Relaxed surfaces of Ru2Si3 (Pbcn)

Miller indices refer to the conventional cell with roughly a = 11.1 Å, b = 9.0 Å, c = 5.5 Å. A slab's termination, or an adsorbate's site, needn't be the most stable one. Unless it was free, the lattice is the bulk crystal's, which may come from another functional.

A (021) slab (80 Ru and 120 Si atoms), relaxed in r2SCAN+rVV10 with the first 80 atoms held:
200
Lattice="11.0599 0 0 0 14.2116 0 0 0 31.5799" pbc="T T F"
Ru 5.53 3.65 12.656
Ru 2.813 7.069 12.706
Ru 0 10.756 12.656
Ru 2.717 14.175 12.706
Ru 8.343 0.077 12.797
Si 10.244 5.701 12.817
Ru 8.247 7.182 12.797
Si 6.346 12.807 12.817
Ru 0 3.448 12.905
Ru 5.53 10.554 12.905
Si 1.984 2.167 13.055
Si 3.546 9.273 13.055
Si 6.996 2.016 13.395
Si 9.594 9.122 13.395
Si 6.996 5.325 13.697
Si 9.594 12.431 13.697
Si 10.244 1.235 13.948
Si 1.984 5.024 13.916
Si 6.346 8.341 13.948
Si 3.546 12.13 13.916
Si 4.714 0.254 14.158
Si 9.076 3.57 14.19
Si 0.816 7.36 14.158
Si 7.514 10.676 14.19
Si 4.064 3.269 14.409
Si 1.466 10.375 14.409
Si 4.064 6.578 14.71
Si 1.466 13.684 14.71
Si 9.076 6.427 15.051
Si 7.514 13.533 15.051
Ru 0 5.146 15.2
Ru 5.53 12.252 15.2
Ru 2.813 1.412 15.309
Si 0.816 2.893 15.288
Ru 2.717 8.518 15.309
Si 4.714 9.999 15.288
Ru 8.247 1.525 15.4
Ru 5.53 4.945 15.45
Ru 8.343 8.631 15.4
Ru 0 12.05 15.45
Ru 0 0.841 16.13
Ru 5.53 7.947 16.13
Ru 2.717 4.261 16.18
Ru 2.813 11.367 16.18
Si 6.346 2.893 16.292
Ru 8.343 4.374 16.271
Si 10.244 9.999 16.292
Ru 8.247 11.48 16.271
Ru 5.53 0.64 16.38
Ru 0 7.746 16.38
Si 1.984 6.464 16.529
Si 3.546 13.57 16.529
Si 6.996 6.313 16.869
Si 9.594 13.419 16.869
Si 9.594 2.517 17.171
Si 6.996 9.622 17.171
Si 3.546 2.216 17.39
Si 10.244 5.532 17.422
Si 1.984 9.321 17.39
Si 6.346 12.638 17.422
Si 4.714 4.551 17.632
Si 0.816 11.657 17.632
Si 7.514 0.762 17.664
Si 9.076 7.868 17.664
Si 1.466 0.461 17.883
Si 4.064 7.567 17.883
Si 1.466 3.77 18.184
Si 4.064 10.876 18.184
Si 7.514 3.619 18.525
Si 9.076 10.725 18.525
Ru 5.53 2.338 18.674
Ru 0 9.443 18.674
Si 4.714 0.085 18.762
Ru 2.813 5.709 18.783
Si 0.816 7.19 18.762
Ru 2.717 12.815 18.783
Ru 0 2.136 18.924
Ru 8.247 5.823 18.874
Ru 5.53 9.242 18.924
Ru 8.343 12.928 18.874
Si 4.37 5.43 7.245
Si 1.16 12.536 7.245
Si 6.725 1.49 7.927
Si 9.865 8.595 7.927
Si 0.985 1.362 8.013
Si 4.545 8.467 8.013
Si 7.334 4.92 8.132
Si 9.256 12.026 8.132
Si 1.612 4.912 8.155
Si 3.918 12.018 8.155
Ru 5.441 3.598 8.333
Ru 0.089 10.704 8.333
Ru 2.844 6.91 8.449
Ru 2.686 14.016 8.449
Si 4.447 1.426 8.462
Si 1.083 8.531 8.462
Ru 10.973 3.434 8.55
Ru 8.227 7.014 8.628
Ru 5.617 10.54 8.55
Ru 8.363 14.119 8.628
Ru 0.022 6.502 9.072
Ru 5.508 13.608 9.072
Ru 2.696 2.72 9.283
Ru 2.834 9.826 9.283
Si 10.068 1.398 9.392
Ru 8.153 2.801 9.38
Ru 5.488 6.313 9.372
Si 6.521 8.504 9.392
Ru 8.437 9.907 9.38
Ru 0.042 13.419 9.372
Si 3.651 4.853 9.624
Si 9.358 4.946 9.638
Si 1.879 11.959 9.624
Si 7.232 12.052 9.638
Si 7.14 0.847 10.417
Si 9.45 7.953 10.417
Si 1.972 0.719 10.476
Si 6.314 3.95 10.467
Si 3.558 7.825 10.476
Si 10.276 11.056 10.467
Si 0.742 3.055 10.673
Si 4.788 10.161 10.673
Si 7.403 6.311 10.768
Si 9.187 13.417 10.768
Si 1.46 6.096 10.856
Si 4.069 13.202 10.856
Si 4.009 2.265 11.252
Si 1.521 9.371 11.252
Si 9.082 2.176 11.598
Si 7.508 9.282 11.598
Ru 11.035 0.837 11.732
Ru 5.555 7.942 11.732
Ru 2.7 4.226 11.835
Si 4.705 5.702 11.82
Ru 2.83 11.332 11.835
Si 0.825 12.808 11.82
Ru 8.321 4.35 11.925
Ru 8.268 11.455 11.925
Ru 5.508 0.63 11.986
Ru 0.022 7.736 11.986
Ru 11.038 5.156 19.594
Ru 5.552 12.261 19.594
Ru 2.791 1.436 19.654
Ru 8.23 1.56 19.745
Ru 2.738 8.542 19.654
Ru 8.36 8.666 19.745
Si 10.235 0.084 19.759
Ru 5.505 4.95 19.848
Si 6.355 7.19 19.759
Ru 0.025 12.055 19.848
Si 3.552 3.61 19.982
Si 1.978 10.716 19.982
Si 9.539 3.521 20.328
Si 7.051 10.627 20.328
Si 9.599 6.796 20.723
Si 6.99 13.902 20.723
Si 3.657 6.581 20.812
Si 1.873 13.687 20.812
Si 6.272 2.731 20.907
Si 10.318 9.837 20.907
Si 0.784 1.836 21.113
Si 7.502 5.067 21.104
Si 4.746 8.942 21.113
Si 9.088 12.173 21.104
Si 1.61 4.939 21.163
Si 3.92 12.045 21.163
Si 3.828 0.84 21.942
Si 1.702 7.946 21.942
Si 9.181 0.933 21.956
Si 7.409 8.039 21.956
Ru 2.623 2.985 22.2
Si 4.538 4.388 22.188
Ru 5.572 6.579 22.208
Ru 2.907 10.091 22.2
Si 0.991 11.494 22.188
Ru 11.018 13.684 22.208
Ru 8.226 3.066 22.297
Ru 8.364 10.172 22.297
Ru 11.038 6.39 22.508
Ru 5.552 13.495 22.508
Ru 5.443 2.352 23.03
Ru 2.833 5.878 22.952
Ru 0.087 9.457 23.03
Ru 2.697 12.984 22.952
Si 9.977 4.36 23.118
Ru 8.216 5.982 23.131
Si 6.613 11.466 23.118
Ru 8.374 13.087 23.131
Ru 10.971 2.188 23.247
Ru 5.619 9.294 23.247
Si 1.804 0.866 23.448
Si 7.142 0.874 23.425
Si 3.726 7.972 23.448
Si 9.448 7.979 23.425
Si 6.515 4.424 23.567
Si 10.075 11.53 23.567
Si 1.195 4.296 23.653
Si 4.335 11.402 23.653
Si 9.9 0.356 24.335
Si 6.69 7.462 24.335

A (021) slab (80 Ru and 120 Si atoms), relaxed in r2SCAN+rVV10 with the first 80 atoms held:
200
Lattice="11.0599 0 0 0 14.2116 0 0 0 32.0006" pbc="T T F"
Ru 2.813 2.772 12.916
Ru 0 6.458 12.867
Ru 2.717 9.878 12.916
Ru 5.53 13.564 12.867
Si 10.244 1.404 13.028
Ru 8.247 2.885 13.008
Si 6.346 8.51 13.028
Ru 8.343 9.991 13.008
Ru 5.53 6.257 13.116
Ru 0 13.363 13.116
Si 3.546 4.976 13.266
Si 1.984 12.081 13.266
Si 9.594 4.825 13.606
Si 6.996 11.93 13.606
Si 6.996 1.028 13.908
Si 9.594 8.134 13.908
Si 1.984 0.727 14.126
Si 3.546 7.833 14.126
Si 6.346 4.043 14.158
Si 10.244 11.149 14.158
Si 0.816 3.062 14.368
Si 7.514 6.379 14.4
Si 4.714 10.168 14.368
Si 9.076 13.485 14.4
Si 1.466 6.078 14.619
Si 4.064 13.184 14.619
Si 4.064 2.281 14.921
Si 1.466 9.387 14.921
Si 9.076 2.13 15.261
Si 7.514 9.236 15.261
Ru 0 0.849 15.411
Ru 5.53 7.955 15.411
Ru 2.717 4.221 15.519
Si 4.714 5.702 15.499
Ru 2.813 11.327 15.519
Si 0.816 12.807 15.499
Ru 8.343 4.334 15.61
Ru 8.247 11.44 15.61
Ru 5.53 0.647 15.66
Ru 0 7.753 15.66
Ru 5.53 3.65 16.341
Ru 0 10.756 16.341
Ru 2.813 7.069 16.39
Ru 2.717 14.175 16.39
Ru 8.343 0.077 16.482
Si 10.244 5.701 16.502
Ru 8.247 7.182 16.482
Si 6.346 12.807 16.502
Ru 0 3.448 16.59
Ru 5.53 10.554 16.59
Si 1.984 2.167 16.74
Si 3.546 9.273 16.74
Si 6.996 2.016 17.08
Si 9.594 9.122 17.08
Si 6.996 5.325 17.382
Si 9.594 12.431 17.382
Si 10.244 1.235 17.632
Si 1.984 5.024 17.601
Si 6.346 8.341 17.632
Si 3.546 12.13 17.601
Si 4.714 0.254 17.842
Si 0.816 7.36 17.842
Si 9.076 3.57 17.874
Si 7.514 10.676 17.874
Si 4.064 3.269 18.093
Si 1.466 10.375 18.093
Si 4.064 6.578 18.395
Si 1.466 13.684 18.395
Si 9.076 6.427 18.735
Si 7.514 13.533 18.735
Ru 0 5.146 18.885
Ru 5.53 12.252 18.885
Ru 2.813 1.412 18.993
Si 0.816 2.893 18.973
Ru 2.717 8.518 18.993
Si 4.714 9.999 18.973
Ru 8.247 1.525 19.084
Ru 5.53 4.945 19.134
Ru 8.343 8.631 19.084
Ru 0 12.05 19.134
Si 9.451 0.677 7.64
Si 7.138 7.783 7.64
Si 7.129 0.688 8.179
Si 4.506 4.142 8.171
Si 9.869 4.307 8.156
Si 9.461 7.794 8.179
Si 1.024 11.248 8.171
Si 6.721 11.413 8.156
Si 1.67 0.575 8.407
Si 3.86 7.681 8.407
Ru 0.087 6.33 8.601
Ru 5.443 13.435 8.601
Ru 2.77 2.63 8.716
Ru 5.625 6.25 8.714
Ru 2.76 9.736 8.716
Ru 10.965 13.356 8.714
Ru 8.32 2.634 8.846
Si 1.064 4.197 8.787
Ru 8.27 9.74 8.846
Si 4.465 11.303 8.787
Ru 11.046 2.155 9.282
Ru 5.544 9.261 9.282
Ru 2.846 5.526 9.489
Ru 2.684 12.632 9.489
Ru 5.544 1.999 9.571
Si 6.512 4.19 9.564
Ru 8.397 5.609 9.587
Ru 11.046 9.105 9.571
Si 10.078 11.296 9.564
Ru 8.193 12.715 9.587
Si 3.697 0.566 9.705
Si 1.833 7.672 9.705
Si 9.433 0.605 10.09
Si 7.157 7.711 10.09
Si 9.41 3.688 10.643
Si 7.18 10.794 10.643
Si 3.59 3.508 10.676
Si 10.263 6.732 10.678
Si 1.94 10.614 10.676
Si 6.327 13.838 10.678
Si 4.779 5.867 10.888
Si 0.751 12.973 10.888
Si 1.509 1.806 11.035
Si 7.401 2.008 10.986
Si 4.021 8.912 11.035
Si 9.188 9.114 10.986
Si 1.553 5.067 11.49
Si 3.977 12.173 11.49
Si 7.491 4.974 11.79
Si 9.099 12.079 11.79
Ru 5.554 3.636 11.947
Ru 11.036 10.742 11.947
Si 4.691 1.39 11.984
Ru 2.829 7.037 12.039
Si 0.839 8.496 11.984
Ru 2.701 14.143 12.039
Ru 8.324 0.036 12.156
Ru 0.019 3.437 12.183
Ru 8.266 7.142 12.156
Ru 5.511 10.543 12.183
Ru 11.041 0.86 19.817
Ru 2.736 4.262 19.845
Ru 5.549 7.966 19.817
Ru 2.794 11.367 19.845
Si 6.369 2.907 20.017
Ru 8.359 4.366 19.962
Si 10.221 10.013 20.017
Ru 8.231 11.472 19.962
Ru 5.506 0.661 20.053
Ru 0.024 7.767 20.053
Si 1.961 6.43 20.211
Si 3.569 13.535 20.211
Si 7.083 6.336 20.511
Si 9.507 13.442 20.511
Si 3.658 2.29 21.015
Si 9.551 2.491 20.965
Si 1.872 9.395 21.015
Si 7.039 9.597 20.965
Si 10.309 5.536 21.113
Si 6.281 12.642 21.113
Si 7.47 0.789 21.324
Si 4.733 4.671 21.322
Si 9.12 7.895 21.324
Si 0.797 11.777 21.322
Si 1.65 0.609 21.358
Si 3.88 7.715 21.358
Si 1.627 3.692 21.91
Si 3.903 10.798 21.91
Si 7.363 3.731 22.296
Si 9.227 10.837 22.296
Si 4.548 0.107 22.436
Ru 5.516 2.298 22.43
Ru 2.867 5.794 22.414
Si 0.982 7.213 22.436
Ru 0.014 9.404 22.43
Ru 2.663 12.9 22.414
Ru 8.376 5.877 22.511
Ru 8.213 12.983 22.511
Ru 0.014 2.142 22.719
Ru 5.516 9.248 22.719
Si 9.995 0.1 23.214
Ru 2.74 1.663 23.154
Si 6.594 7.206 23.214
Ru 2.79 8.769 23.154
Ru 8.29 1.667 23.284
Ru 0.095 5.153 23.286
Ru 8.3 8.773 23.284
Ru 5.435 12.259 23.286
Ru 5.617 5.073 23.4
Ru 10.972 12.179 23.4
Si 9.39 3.722 23.594
Si 7.2 10.828 23.594
Si 6.554 0.156 23.829
Si 3.931 3.609 23.821
Si 4.339 7.096 23.845
Si 10.036 7.261 23.829
Si 1.599 10.715 23.821
Si 1.191 14.201 23.845
Si 1.608 3.62 24.361
Si 3.922 10.726 24.361
